Relaxed structures from a DFT study of these cases:
- bis(ethylbenzene)molybdenum adsorbed on a full inhibitor layer of trimethoxy(propyl)silane (bound by Si(nPr)(OMe)3 → SiC5H13O2* + CH2O* + ½ H2; 2.0 per nm²) on bare Mo(110)
- the reaction Mo(PhEt)2 → C16H19Mo* + H* (by C-H scission; Mo(PhEt)2 = bis(ethylbenzene)molybdenum) at a full inhibitor layer of trimethoxy(propyl)silane (bound by Si(nPr)(OMe)3 → SiC5H13O2* + CH2O* + ½ H2; 2.0 per nm²) on bare Mo(110)
- the reaction [C5H13O2Si]* + Mo(PhEt)2 → [C5H13O2Si]Mo(PhEt)* + PhEt (Mo(PhEt)2 = bis(ethylbenzene)molybdenum) at a full inhibitor layer of trimethoxy(propyl)silane (bound by Si(nPr)(OMe)3 → SiC5H13O2* + CH2O* + ½ H2; 2.0 per nm²) on bare Mo(110)
- bis(ethylbenzene)molybdenum adsorbed on a full inhibitor layer of trimethoxy(propyl)silane (bound by Si(nPr)(OMe)3 → SiC5H13O2* + CH2O* + ½ H2; 2.0 per nm²), less one molecule per cell, on bare Mo(110)
- the reaction Mo(PhEt)2 → C16H19Mo* + H* (by C-H scission; Mo(PhEt)2 = bis(ethylbenzene)molybdenum) at a full inhibitor layer of trimethoxy(propyl)silane (bound by Si(nPr)(OMe)3 → SiC5H13O2* + CH2O* + ½ H2; 2.0 per nm²), less one molecule per cell, on bare Mo(110)

They can include metastable forms and reference structures, such as a clean host or a free molecule. Learned potentials proposed many of the starting structures, and made any amorphous part.

A slab (C34H65Mo89O9Si3), relaxed in r2SCAN+rVV10 with the first 44 atoms held:
200
Lattice="12.9631 0 0 -6.1003 11.8623 0 0 0 32.5" pbc="T T F"
Mo 6.482 0 6
Mo 9.15 0.539 6
Mo 11.819 1.078 6
Mo 1.525 1.618 6
Mo 4.194 2.157 6
Mo 6.863 2.696 6
Mo 9.532 3.235 6
Mo -0.762 3.774 6
Mo 1.906 4.314 6
Mo 4.575 4.853 6
Mo 7.244 5.392 6
Mo -3.05 5.931 6
Mo -0.381 6.47 6
Mo 2.288 7.01 6
Mo 4.957 7.549 6
Mo 7.625 8.088 6
Mo -2.669 8.627 6
Mo 0 9.166 6
Mo 2.669 9.706 6
Mo 5.338 10.245 6
Mo -4.957 10.784 6
Mo -2.288 11.323 6
Mo 0 0 8.223
Mo 2.669 0.539 8.223
Mo 5.338 1.078 8.223
Mo 8.007 1.618 8.223
Mo 10.676 2.157 8.223
Mo 0.381 2.696 8.223
Mo 3.05 3.235 8.223
Mo 5.719 3.774 8.223
Mo 8.388 4.314 8.223
Mo -1.906 4.853 8.223
Mo 0.763 5.392 8.223
Mo 3.431 5.931 8.223
Mo 6.1 6.47 8.223
Mo 8.769 7.01 8.223
Mo -1.525 7.549 8.223
Mo 1.144 8.088 8.223
Mo 3.813 8.627 8.223
Mo 6.482 9.166 8.223
Mo -3.813 9.706 8.223
Mo -1.144 10.245 8.223
Mo 1.525 10.784 8.223
Mo 4.194 11.323 8.223
Mo 6.49 0.01 10.449
Mo 9.166 0.557 10.447
Mo 11.799 1.109 10.398
Mo 1.514 1.619 10.444
Mo 1.937 4.309 10.432
Mo -0.382 6.491 10.395
Mo 0.016 9.171 10.431
Mo 2.684 9.707 10.443
Mo 5.349 10.24 10.44
Mo -2.319 11.297 10.443
Mo 4.197 2.114 10.452
Mo 6.888 2.719 10.484
Mo 9.522 3.242 10.509
Mo -0.77 3.782 10.456
Mo 4.581 4.839 10.49
Mo 7.214 5.366 10.464
Mo 9.873 5.916 10.499
Mo 2.308 7.017 10.455
Mo 4.956 7.532 10.482
Mo 7.632 8.087 10.522
Mo -2.637 8.636 10.48
Mo -4.931 10.784 10.461
Mo 12.916 0.036 12.481
Mo 5.3 1.096 12.518
Mo 0.73 5.481 12.499
Mo 4.219 11.341 12.517
Mo 0.413 2.77 12.552
Mo 3.033 3.22 12.595
Mo -1.902 4.884 12.623
Mo 8.676 6.875 12.632
Mo -1.547 7.602 12.581
Mo 1.095 8.111 12.564
Mo 3.862 8.659 12.628
Mo 6.496 9.136 12.624
Mo -1.091 10.305 12.64
Mo 1.643 10.72 12.592
Mo 8.019 1.544 12.654
Mo 10.706 2.161 12.685
Mo 5.739 3.75 12.659
Mo 3.443 5.925 12.733
Mo 6.113 6.462 12.738
Mo 2.634 0.54 12.781
Mo -3.821 9.745 12.878
Mo 8.401 4.24 12.967
O -3.116 7.983 13.993
C 1.42 4.131 14.211
O 2.823 4.342 14.292
H -0.038 0.283 14.403
H 0.965 5.152 14.437
C -5.087 11.678 14.391
C 1.095 9.596 14.461
O -0.093 10.385 14.573
H 4.426 2.485 14.665
H 0.877 8.511 14.688
H 6.797 9.838 14.72
C -5.115 10.221 14.712
O 7.567 1.25 14.801
O 4.03 8.753 14.848
O 10.689 2.489 14.93
Si 7.046 2.93 14.911
O -1.662 5.149 14.86
Si 4.18 7.042 14.867
H -1.226 8.004 14.874
C 1.965 0.713 14.985
Mo -2.017 10.484 15.041
H 9.149 0.008 15.131
H 1.632 1.732 15.134
H 1.067 3.529 15.063
Si 9.954 4.072 15.095
O 5.887 6.98 15.071
C -2.254 8.375 15.103
H 1.805 9.903 15.234
H -0.114 6.383 15.397
H 4.669 10.611 15.398
C 5.174 2.649 15.453
H 11.528 0.767 15.644
H 7.632 6.074 15.619
C 8.454 0.612 15.716
H -0.412 2.205 15.816
H 5.301 1.644 15.883
C 11.524 1.832 15.877
H 4.335 4.534 15.93
H 6.201 5.125 15.923
C -0.787 5.657 15.859
C 4.399 9.66 15.867
C 2.868 0.151 15.976
C 6.599 6.126 15.958
H -2.585 7.829 15.994
C -4.465 9.891 15.985
H 8.463 7.784 16.125
H 9.015 1.345 16.289
H -0.186 4.863 16.311
H 2.703 5.759 16.427
H 2.457 7.487 16.45
H 5.263 9.291 16.423
H 1.788 11.833 16.396
O 7.563 3.254 16.482
C 4.598 3.632 16.476
C 3.238 6.711 16.492
H 6.996 8.565 16.547
H 3.461 0.837 16.562
H 2.542 2.917 16.586
H -1.36 6.156 16.637
H 3.565 9.811 16.561
C -3.637 10.796 16.622
C 8.077 8.643 16.679
H -0.096 11.521 16.838
H 11.153 1.97 16.892
C 10.001 4.136 17.022
H 6.545 6.507 16.979
H 0.191 9.07 16.981
H 5.356 3.915 17.205
C 3.359 3.198 17.25
H -1.899 4.131 17.291
H 9.623 3.182 17.387
H 9.686 6.226 17.482
H 6.448 1.869 17.577
H 8.257 5.238 17.612
H -3.236 10.546 17.597
C 7.244 2.608 17.689
C -0.471 10.986 17.704
C 9.327 5.245 17.814
C 3.968 6.814 17.836
H 4.661 7.662 17.838
C -0.315 9.603 17.781
H 3.554 2.355 17.916
H 3.008 4.023 17.878
H 4.586 5.924 17.982
H 8.12 2.086 18.093
H 0.171 7.103 18.243
C 8.42 8.528 18.154
H -3.466 8.472 18.326
H 6.928 3.346 18.434
H 7.972 7.627 18.575
H 4.91 0.892 18.698
H -1.52 6.925 18.652
H 8.043 9.387 18.715
C -1.077 11.679 18.748
H 2.416 7.877 18.913
C -0.76 8.893 18.902
H 2.306 6.122 19.041
C 3.006 6.96 19.008
C -0.587 7.401 18.974
C 9.556 5.094 19.316
H -2.341 5.03 19.55
H 9.093 4.173 19.681
H 9.137 5.929 19.884
C -1.382 9.603 19.929
C -1.539 10.983 19.855
H 3.532 6.996 19.965
H -0.001 5.792 20.297
C -0.216 6.861 20.352
H 0.67 7.363 20.745
H -2.019 11.515 20.668
H -1.743 9.075 20.804
H -1.026 6.992 21.069

A slab (C26H55Mo89O9Si3), relaxed in r2SCAN+rVV10 with the first 44 atoms held:
182
Lattice="12.9631 0 0 -6.1003 11.8623 0 0 0 32.5" pbc="T T F"
Mo 6.482 0 6
Mo 9.15 0.539 6
Mo 11.819 1.078 6
Mo 1.525 1.618 6
Mo 4.194 2.157 6
Mo 6.863 2.696 6
Mo 9.532 3.235 6
Mo -0.762 3.774 6
Mo 1.906 4.314 6
Mo 4.575 4.853 6
Mo 7.244 5.392 6
Mo -3.05 5.931 6
Mo -0.381 6.47 6
Mo 2.288 7.01 6
Mo 4.957 7.549 6
Mo 7.625 8.088 6
Mo -2.669 8.627 6
Mo 0 9.166 6
Mo 2.669 9.706 6
Mo 5.338 10.245 6
Mo -4.957 10.784 6
Mo -2.288 11.323 6
Mo 0 0 8.223
Mo 2.669 0.539 8.223
Mo 5.338 1.078 8.223
Mo 8.007 1.618 8.223
Mo 10.676 2.157 8.223
Mo 0.381 2.696 8.223
Mo 3.05 3.235 8.223
Mo 5.719 3.774 8.223
Mo 8.388 4.314 8.223
Mo -1.906 4.853 8.223
Mo 0.763 5.392 8.223
Mo 3.431 5.931 8.223
Mo 6.1 6.47 8.223
Mo 8.769 7.01 8.223
Mo -1.525 7.549 8.223
Mo 1.144 8.088 8.223
Mo 3.813 8.627 8.223
Mo 6.482 9.166 8.223
Mo -3.813 9.706 8.223
Mo -1.144 10.245 8.223
Mo 1.525 10.784 8.223
Mo 4.194 11.323 8.223
Mo 4.208 2.171 10.446
Mo 1.921 4.315 10.448
Mo 7.222 5.402 10.441
Mo -0.381 6.482 10.387
Mo 2.296 7.003 10.445
Mo 4.97 7.546 10.449
Mo 2.667 9.713 10.444
Mo -4.991 10.792 10.441
Mo -2.294 11.324 10.448
Mo 0.398 11.845 10.432
Mo 9.146 0.536 10.499
Mo 11.804 1.064 10.485
Mo 1.517 1.615 10.45
Mo 6.874 2.694 10.48
Mo 9.547 3.225 10.464
Mo -0.76 3.757 10.465
Mo 4.58 4.852 10.479
Mo 9.902 5.936 10.472
Mo 7.639 8.095 10.465
Mo -2.66 8.632 10.456
Mo 0.014 9.186 10.468
Mo 5.323 10.241 10.472
Mo 5.272 1.09 12.549
Mo 0.736 5.425 12.533
Mo -3.816 9.775 12.548
Mo 0.016 0.031 12.555
Mo 2.656 0.563 12.618
Mo 7.975 1.616 12.629
Mo 0.437 2.722 12.63
Mo 3.03 3.223 12.584
Mo 8.407 4.314 12.629
Mo -1.852 4.897 12.612
Mo 6.125 6.45 12.564
Mo -1.507 7.574 12.598
Mo 1.112 8.076 12.584
Mo 3.869 8.566 12.572
Mo 10.647 2.168 12.692
Mo 3.494 5.919 12.679
Mo 8.789 6.977 12.681
Mo 6.505 9.159 12.689
Mo -1.183 10.193 12.716
Mo 1.477 10.797 12.687
Mo 4.181 11.33 12.71
Mo 5.811 3.798 12.764
C 1.55 4.212 14.292
O 2.947 4.479 14.261
O -2.783 7.642 14.264
C -2.559 9.054 14.313
H 1.034 5.208 14.529
C 1.253 9.4 14.455
H -3.562 9.554 14.54
O 0.282 10.435 14.532
H 0.788 8.385 14.648
Si 9.613 4.064 14.817
O -1.913 5.017 14.847
Si 4.708 9.19 14.837
Si 4.995 1.799 14.911
O 10.41 2.504 14.946
O 6.398 9.529 14.886
O 5.621 3.408 14.972
H 1.303 3.572 15.148
O 4.086 10.765 15.106
H 2.062 0.686 15.175
H 7.66 2.08 15.231
H -1.966 9.315 15.214
H 2.032 9.573 15.195
H 7.962 0.321 15.3
H -0.654 3.133 15.487
H 12.019 1.394 15.559
H 3.423 6.485 15.608
H -0.908 6.655 15.552
C 7.491 1.165 15.817
C 11.58 2.37 15.757
H 5.967 5.237 15.815
C -1.203 5.661 15.894
H 7.745 6.136 15.901
H 7.868 8.454 15.878
H -4.949 10.232 15.912
O 6.092 0.947 15.991
H 3.069 2.864 15.96
C 5.406 4.331 16.041
C 7.316 9.394 15.963
C 3.565 1.907 16.146
H 4.349 4.571 16.122
H 10.028 0.599 16.231
C 2.517 0.806 16.176
H -0.309 5.089 16.16
H 2.371 7.733 16.19
C 3.294 7.2 16.425
C 4.478 8.166 16.42
C 4.231 11.429 16.358
H -3.111 11.704 16.412
C 8.891 4.427 16.532
H 9.308 6.558 16.503
H 5.401 7.58 16.531
Mo -0.332 10.686 16.604
H 8.03 3.776 16.705
C 8.462 5.889 16.693
H 5.27 11.396 16.704
H 7.947 1.291 16.802
H 11.325 2.461 16.819
H -1.829 5.754 16.781
H 0.916 2.055 16.909
H 6.788 9.425 16.919
H 5.764 3.893 16.977
H 0.497 7.814 16.959
H 4.024 1.989 17.141
H 3.587 10.96 17.107
H 0.658 0.334 17.238
C 1.415 1.121 17.18
H 9.628 4.164 17.304
H -1.947 8.217 17.282
H 4.437 8.817 17.305
C 0.159 8.7 17.482
H 2.339 5.707 17.688
C 3.128 6.463 17.748
C -1.222 8.931 17.66
H 2.155 9.546 17.705
H -3.746 9.869 17.767
C 1.098 9.693 17.893
H 4.054 5.958 18.036
C 7.869 6.192 18.064
H 1.829 1.266 18.181
H 7.576 7.241 18.156
H 6.983 5.581 18.255
C -1.694 10.122 18.292
C 0.639 10.884 18.54
H 2.866 7.153 18.554
C -3.154 10.243 18.609
H -3.419 11.292 18.746
C -0.752 11.08 18.758
H 1.351 11.651 18.821
H 8.59 5.979 18.857
H 4.988 0.147 19.186
H -3.273 8.395 19.745
C -3.514 9.453 19.869
H -4.58 9.534 20.094
H -2.953 9.823 20.73

A slab (C26H55Mo89O9Si3, net moment 1 μB), relaxed in r2SCAN+rVV10 with the first 44 atoms held:
182
Lattice="12.9631 0 0 -6.1003 11.8623 0 0 0 32.5" pbc="T T F"
Mo 6.482 0 6
Mo 9.15 0.539 6
Mo 11.819 1.078 6
Mo 1.525 1.618 6
Mo 4.194 2.157 6
Mo 6.863 2.696 6
Mo 9.532 3.235 6
Mo -0.762 3.774 6
Mo 1.906 4.314 6
Mo 4.575 4.853 6
Mo 7.244 5.392 6
Mo -3.05 5.931 6
Mo -0.381 6.47 6
Mo 2.288 7.01 6
Mo 4.957 7.549 6
Mo 7.625 8.088 6
Mo -2.669 8.627 6
Mo 0 9.166 6
Mo 2.669 9.706 6
Mo 5.338 10.245 6
Mo -4.957 10.784 6
Mo -2.288 11.323 6
Mo 0 0 8.223
Mo 2.669 0.539 8.223
Mo 5.338 1.078 8.223
Mo 8.007 1.618 8.223
Mo 10.676 2.157 8.223
Mo 0.381 2.696 8.223
Mo 3.05 3.235 8.223
Mo 5.719 3.774 8.223
Mo 8.388 4.314 8.223
Mo -1.906 4.853 8.223
Mo 0.763 5.392 8.223
Mo 3.431 5.931 8.223
Mo 6.1 6.47 8.223
Mo 8.769 7.01 8.223
Mo -1.525 7.549 8.223
Mo 1.144 8.088 8.223
Mo 3.813 8.627 8.223
Mo 6.482 9.166 8.223
Mo -3.813 9.706 8.223
Mo -1.144 10.245 8.223
Mo 1.525 10.784 8.223
Mo 4.194 11.323 8.223
Mo 1.518 1.615 10.45
Mo 4.208 2.171 10.446
Mo 1.922 4.315 10.448
Mo 7.222 5.402 10.441
Mo -0.38 6.482 10.387
Mo 2.296 7.003 10.446
Mo 4.97 7.546 10.449
Mo 2.665 9.713 10.446
Mo -4.992 10.793 10.438
Mo -2.293 11.324 10.447
Mo 0.396 11.846 10.433
Mo 9.145 0.536 10.5
Mo 11.804 1.065 10.485
Mo 6.874 2.693 10.481
Mo 9.547 3.224 10.465
Mo -0.76 3.757 10.465
Mo 4.58 4.852 10.479
Mo 9.902 5.935 10.471
Mo 7.639 8.095 10.464
Mo -2.66 8.631 10.455
Mo 0.013 9.186 10.469
Mo 5.322 10.241 10.472
Mo 0.739 5.425 12.534
Mo -3.818 9.775 12.544
Mo 0.015 0.031 12.555
Mo 2.654 0.563 12.616
Mo 5.27 1.085 12.555
Mo 7.978 1.613 12.629
Mo 0.439 2.722 12.631
Mo 3.032 3.223 12.584
Mo 8.41 4.314 12.632
Mo -1.851 4.897 12.61
Mo 6.126 6.45 12.564
Mo -1.509 7.575 12.598
Mo 1.11 8.075 12.585
Mo 3.87 8.565 12.574
Mo 10.649 2.168 12.694
Mo 3.495 5.917 12.679
Mo 8.787 6.974 12.68
Mo 6.506 9.159 12.687
Mo -1.183 10.191 12.722
Mo 1.479 10.793 12.686
Mo 4.185 11.33 12.707
Mo 5.812 3.797 12.758
C 1.555 4.21 14.293
O 2.952 4.477 14.264
O -2.789 7.634 14.266
C -2.574 9.047 14.309
C 1.267 9.393 14.449
H 1.038 5.206 14.528
H -3.583 9.542 14.529
H 0.829 8.364 14.643
O 0.269 10.404 14.573
Si 9.618 4.068 14.817
O -1.909 5.023 14.849
Si 4.71 9.185 14.838
Si 5.014 1.81 14.905
O 6.399 9.529 14.89
O 10.416 2.509 14.954
O 5.64 3.417 14.973
O 4.084 10.755 15.126
H 2.077 0.714 15.184
H 7.684 2.098 15.221
H 1.308 3.571 15.15
H -1.991 9.317 15.207
H 2.05 9.569 15.186
H 7.989 0.34 15.297
H -0.651 3.153 15.487
H -0.907 6.662 15.549
H 12.038 1.413 15.556
H 3.421 6.478 15.618
C 7.526 1.187 15.815
C 11.591 2.384 15.759
H 5.98 5.25 15.807
C -1.198 5.668 15.892
H 7.757 6.146 15.906
H 7.873 8.458 15.878
H -4.951 10.237 15.916
O 6.126 0.973 16.009
H 3.1 2.879 15.967
C 5.42 4.345 16.037
C 7.317 9.396 15.965
H 4.363 4.584 16.114
H 10.064 0.593 16.25
C 2.533 0.828 16.184
C 3.59 1.919 16.153
H -0.3 5.099 16.155
H 2.381 7.733 16.198
C 3.301 7.196 16.435
C 4.489 8.155 16.422
C 4.285 11.426 16.364
H -3.106 11.719 16.414
C 8.9 4.435 16.535
H 9.319 6.565 16.508
H 5.41 7.564 16.524
Mo -0.316 10.744 16.602
H 8.037 3.786 16.71
C 8.473 5.897 16.699
H 5.339 11.408 16.658
H 7.994 1.322 16.793
H 11.34 2.471 16.823
H -1.821 5.757 16.783
H 0.936 2.082 16.915
H 0.512 7.88 16.922
H 6.79 9.422 16.922
H 5.777 3.913 16.977
H 4.051 2 17.148
C 1.435 1.149 17.189
H -1.927 8.268 17.25
H 3.688 10.954 17.151
H 0.676 0.364 17.252
H 9.638 4.169 17.306
H 4.459 8.804 17.309
C 0.177 8.747 17.475
C -1.206 8.977 17.639
H 2.337 5.713 17.704
H 2.175 9.595 17.686
C 3.133 6.463 17.759
H -3.732 9.909 17.767
C 1.12 9.743 17.873
H 4.055 5.95 18.044
C 7.88 6.199 18.069
H 1.85 1.298 18.189
H 7.587 7.249 18.162
H 6.993 5.588 18.259
C -1.682 10.164 18.286
C 0.655 10.926 18.54
H 2.881 7.157 18.566
C -3.14 10.274 18.612
C -0.735 11.102 18.783
H -3.409 11.32 18.762
H 1.362 11.698 18.816
H 8.6 5.984 18.863
H 5.005 0.167 19.215
H -3.243 8.412 19.725
C -3.489 9.466 19.863
H -4.554 9.538 20.091
H -2.929 9.829 20.727

A slab (C28H50Mo89O6Si2), relaxed in r2SCAN+rVV10 with the first 44 atoms held:
175
Lattice="12.9631 0 0 -6.1003 11.8623 0 0 0 27.5" pbc="T T F"
Mo 6.482 0 6
Mo 9.15 0.539 6
Mo 11.819 1.078 6
Mo 1.525 1.618 6
Mo 4.194 2.157 6
Mo 6.863 2.696 6
Mo 9.532 3.235 6
Mo -0.762 3.774 6
Mo 1.906 4.314 6
Mo 4.575 4.853 6
Mo 7.244 5.392 6
Mo -3.05 5.931 6
Mo -0.381 6.47 6
Mo 2.288 7.01 6
Mo 4.957 7.549 6
Mo 7.625 8.088 6
Mo -2.669 8.627 6
Mo 0 9.166 6
Mo 2.669 9.706 6
Mo 5.338 10.245 6
Mo -4.957 10.784 6
Mo -2.288 11.323 6
Mo 0 0 8.223
Mo 2.669 0.539 8.223
Mo 5.338 1.078 8.223
Mo 8.007 1.618 8.223
Mo 10.676 2.157 8.223
Mo 0.381 2.696 8.223
Mo 3.05 3.235 8.223
Mo 5.719 3.774 8.223
Mo 8.388 4.314 8.223
Mo -1.906 4.853 8.223
Mo 0.763 5.392 8.223
Mo 3.431 5.931 8.223
Mo 6.1 6.47 8.223
Mo 8.769 7.01 8.223
Mo -1.525 7.549 8.223
Mo 1.144 8.088 8.223
Mo 3.813 8.627 8.223
Mo 6.482 9.166 8.223
Mo -3.813 9.706 8.223
Mo -1.144 10.245 8.223
Mo 1.525 10.784 8.223
Mo 4.194 11.323 8.223
Mo 11.83 1.097 10.431
Mo 4.206 2.167 10.407
Mo 1.913 4.315 10.443
Mo 7.222 5.399 10.444
Mo 9.898 5.91 10.447
Mo -0.407 6.473 10.411
Mo 2.283 6.99 10.441
Mo -2.67 8.61 10.439
Mo 2.681 9.691 10.443
Mo 5.328 10.288 10.414
Mo 9.143 0.558 10.486
Mo 1.526 1.61 10.456
Mo 6.878 2.715 10.497
Mo 9.537 3.23 10.491
Mo -0.758 3.764 10.469
Mo 4.595 4.866 10.503
Mo 4.946 7.566 10.477
Mo 7.616 8.08 10.483
Mo 0.002 9.183 10.467
Mo -4.965 10.776 10.469
Mo -2.295 11.31 10.452
Mo 0.411 11.858 10.453
Mo 5.321 1.081 12.525
Mo -1.535 7.553 12.538
Mo 3.804 8.64 12.545
Mo 4.188 11.338 12.533
Mo 2.73 0.6 12.569
Mo 0.466 2.719 12.635
Mo 3.086 3.223 12.606
Mo -1.881 4.914 12.645
Mo 0.721 5.406 12.563
Mo 3.417 5.928 12.609
Mo 1.102 8.074 12.565
Mo 6.373 9.247 12.619
Mo -1.152 10.189 12.645
Mo 10.723 2.13 12.656
Mo 5.779 3.774 12.705
Mo 8.452 4.291 12.682
Mo 8.743 6.993 12.684
Mo -3.808 9.633 12.661
Mo 1.523 10.773 12.69
Mo -6.056 11.835 12.677
Mo 8.001 1.608 12.757
Mo 6.13 6.569 12.821
H 1.11 1.148 13.718
O 2.873 4.477 14.248
C 1.479 4.149 14.32
H 5.453 5.707 14.3
H -3.445 10.611 14.298
C 1.177 9.411 14.446
O 0.268 10.469 14.384
C 7.241 10.524 14.5
H 0.919 5.108 14.593
H 0.665 8.41 14.599
Mo 7.286 8.283 14.798
C -4.362 10.083 14.798
Si 5.987 1.615 14.868
O 10.623 2.388 14.866
Si 9.716 3.87 14.879
O -1.821 4.885 14.936
O 7.727 1.5 15.004
H 3.636 7.406 14.979
O 5.712 3.289 15.082
C 5.677 6.645 15.085
H 1.279 3.493 15.176
H 1.922 9.543 15.238
H -0.57 1.424 15.261
H -0.93 6.68 15.352
H 5.26 10.611 15.402
H -2.706 6.696 15.485
H 9.463 0.601 15.593
H 2.815 1.566 15.562
H 7.541 5.738 15.646
C 6.29 10.297 15.554
H -2.056 11.248 15.622
C -1.801 6.102 15.676
C 4.445 7.128 15.661
C 11.671 2.05 15.785
C 8.423 0.637 15.905
H 1.904 11.493 15.879
H 4.582 4.747 16.005
C 6.705 6.307 16.027
H 1.656 6.577 16.047
C -4.027 9.385 15.999
H -0.801 2.955 16.147
C 4.942 3.747 16.202
H -3.012 9.042 16.154
H 4.075 3.11 16.36
C 4.067 0.051 16.489
H 1.921 0.361 16.489
C 5.425 0.754 16.475
C 2.841 0.952 16.47
H 11.253 1.494 16.628
H 8.01 3.649 16.64
C 9.033 4.042 16.649
H 0.073 11.841 16.648
H -1.715 5.883 16.746
H 8.922 5.123 16.788
C 6.661 9.807 16.825
H 8.347 1.036 16.921
C 4.208 7.152 17.013
C 7.957 9.27 16.997
H 5.568 3.75 17.097
C 1.743 6.618 17.135
H 2.618 8.579 17.175
H 5.513 1.455 17.315
H 2.825 1.623 17.335
C 6.455 6.349 17.415
H -2.09 11.264 17.371
H 1.948 5.603 17.487
H 0.782 6.939 17.542
C 2.862 7.576 17.544
H 9.827 2.416 17.843
H 4.795 9.329 17.758
C 9.786 3.507 17.871
H 10.827 3.846 17.862
C 5.23 6.728 17.901
H 8.201 8.758 17.919
H 5.319 10.979 17.934
C 5.677 9.942 17.958
H 7.232 6.017 18.096
H 2.912 7.65 18.635
H 5.03 6.709 18.968
H 8.084 3.621 19.211
C 9.129 3.943 19.177
H 9.141 5.033 19.273
C 6.222 9.642 19.345
H 6.539 8.602 19.437
H 7.08 10.277 19.576
H 9.64 3.527 20.048
H 5.456 9.823 20.1

A slab (C28H50Mo89O6Si2), relaxed in r2SCAN+rVV10 with the first 44 atoms held:
175
Lattice="12.9631 0 0 -6.1003 11.8623 0 0 0 27.5" pbc="T T F"
Mo 6.482 0 6
Mo 9.15 0.539 6
Mo 11.819 1.078 6
Mo 1.525 1.618 6
Mo 4.194 2.157 6
Mo 6.863 2.696 6
Mo 9.532 3.235 6
Mo -0.762 3.774 6
Mo 1.906 4.314 6
Mo 4.575 4.853 6
Mo 7.244 5.392 6
Mo -3.05 5.931 6
Mo -0.381 6.47 6
Mo 2.288 7.01 6
Mo 4.957 7.549 6
Mo 7.625 8.088 6
Mo -2.669 8.627 6
Mo 0 9.166 6
Mo 2.669 9.706 6
Mo 5.338 10.245 6
Mo -4.957 10.784 6
Mo -2.288 11.323 6
Mo 0 0 8.223
Mo 2.669 0.539 8.223
Mo 5.338 1.078 8.223
Mo 8.007 1.618 8.223
Mo 10.676 2.157 8.223
Mo 0.381 2.696 8.223
Mo 3.05 3.235 8.223
Mo 5.719 3.774 8.223
Mo 8.388 4.314 8.223
Mo -1.906 4.853 8.223
Mo 0.763 5.392 8.223
Mo 3.431 5.931 8.223
Mo 6.1 6.47 8.223
Mo 8.769 7.01 8.223
Mo -1.525 7.549 8.223
Mo 1.144 8.088 8.223
Mo 3.813 8.627 8.223
Mo 6.482 9.166 8.223
Mo -3.813 9.706 8.223
Mo -1.144 10.245 8.223
Mo 1.525 10.784 8.223
Mo 4.194 11.323 8.223
Mo 4.201 2.167 10.422
Mo 7.206 5.398 10.432
Mo -0.4 6.489 10.416
Mo -2.662 8.635 10.445
Mo 2.684 9.684 10.447
Mo 0.408 11.853 10.448
Mo 9.153 0.538 10.501
Mo 11.823 1.085 10.459
Mo 1.521 1.611 10.454
Mo 6.885 2.702 10.474
Mo 9.542 3.224 10.488
Mo -0.76 3.762 10.471
Mo 1.907 4.314 10.455
Mo 4.569 4.849 10.466
Mo 9.89 5.922 10.462
Mo 2.289 6.993 10.454
Mo 4.957 7.56 10.479
Mo 7.634 8.09 10.459
Mo 0.004 9.188 10.468
Mo 5.335 10.255 10.453
Mo -4.967 10.772 10.471
Mo -2.303 11.319 10.451
Mo 5.307 1.112 12.509
Mo -1.539 7.588 12.544
Mo 0.037 0.015 12.591
Mo 2.681 0.547 12.624
Mo 0.435 2.733 12.643
Mo 3.048 3.223 12.592
Mo 8.434 4.304 12.649
Mo 0.717 5.427 12.563
Mo 6.091 6.441 12.567
Mo 8.749 6.986 12.577
Mo 1.115 8.09 12.608
Mo 3.824 8.602 12.56
Mo -3.812 9.723 12.622
Mo 4.175 11.289 12.566
Mo 8.01 1.606 12.734
Mo 10.707 2.16 12.676
Mo 5.778 3.798 12.682
Mo -1.875 4.923 12.657
Mo 3.459 5.912 12.668
Mo 6.497 9.193 12.723
Mo -1.162 10.211 12.653
Mo 1.521 10.759 12.702
C 1.475 4.16 14.316
O 2.875 4.453 14.272
O 0.154 10.555 14.367
C 1.081 9.517 14.486
H 0.945 5.131 14.599
H 0.599 8.507 14.649
C 6.598 10.472 14.627
H 3.431 0.335 14.716
C 7.715 9.497 14.705
H -4.222 9.949 14.714
H 6.888 11.565 14.659
Si 5.959 1.831 14.806
O 10.444 2.429 14.885
O 5.855 3.54 14.879
Si 9.649 3.977 14.858
O -1.821 4.888 14.914
O 7.649 1.558 15.025
H 1.244 3.485 15.152
H 4.507 10.807 15.238
H 1.791 9.704 15.291
C 5.355 10.124 15.317
H 1.862 0.755 15.502
H -0.566 6.388 15.503
H -2.278 6.84 15.487
H 3.236 8.144 15.452
H 5.644 5.429 15.577
C 7.561 8.361 15.603
H 9.205 0.424 15.702
C 2.907 0.494 15.682
H 11.76 1.063 15.669
C -1.574 6.029 15.722
H 8.409 7.701 15.73
C 11.368 2.052 15.902
C 5.411 4.415 15.905
C 5.164 8.85 15.92
C 8.192 0.68 16.009
H 3.432 2.538 15.998
H -0.769 2.768 15.956
H 4.333 4.333 16.035
C 6.282 7.99 16.073
H 1.491 11.635 16.091
H -3.156 11.385 16.177
C 5.169 1.302 16.439
H 7.654 5.723 16.396
C 3.788 8.446 16.36
C 3.658 1.566 16.45
H 5.358 0.237 16.612
H 6.163 7.079 16.641
H 8.253 3.318 16.744
C 9.015 4.1 16.652
H 5.931 4.194 16.839
H -1.649 5.76 16.779
H 3.276 9.331 16.751
H 10.854 2.013 16.865
H 3.982 6.356 16.901
H 8.224 1.183 16.98
Mo 6.83 9.958 17.01
C 8.416 5.422 17.115
H 9.169 6.213 17.096
H 5.672 1.849 17.248
H 9.833 3.812 17.326
C 3.704 7.303 17.361
H 3.292 1.616 17.483
H 2.681 7.197 17.725
H 1.299 0.799 17.823
H 4.356 7.469 18.222
H -3.364 10.629 18.191
C -5.24 11.747 18.2
H 11.833 0.71 18.282
C -4.429 10.593 18.382
C 6.346 11.695 18.447
C 7.828 5.359 18.52
H 3.718 11.063 18.459
H 7.085 4.561 18.609
H 7.344 6.301 18.793
C 7.943 9.416 18.921
C 5.721 10.482 18.879
H 8.552 8.536 19.091
C 6.562 9.373 19.188
H 3.869 9.46 19.159
C 4.257 10.479 19.214
H 8.607 5.155 19.26
H 6.115 8.458 19.561
C 3.99 11.061 20.603
H 10.449 0.227 20.668
H 2.924 11.057 20.836
H 4.509 10.481 21.37
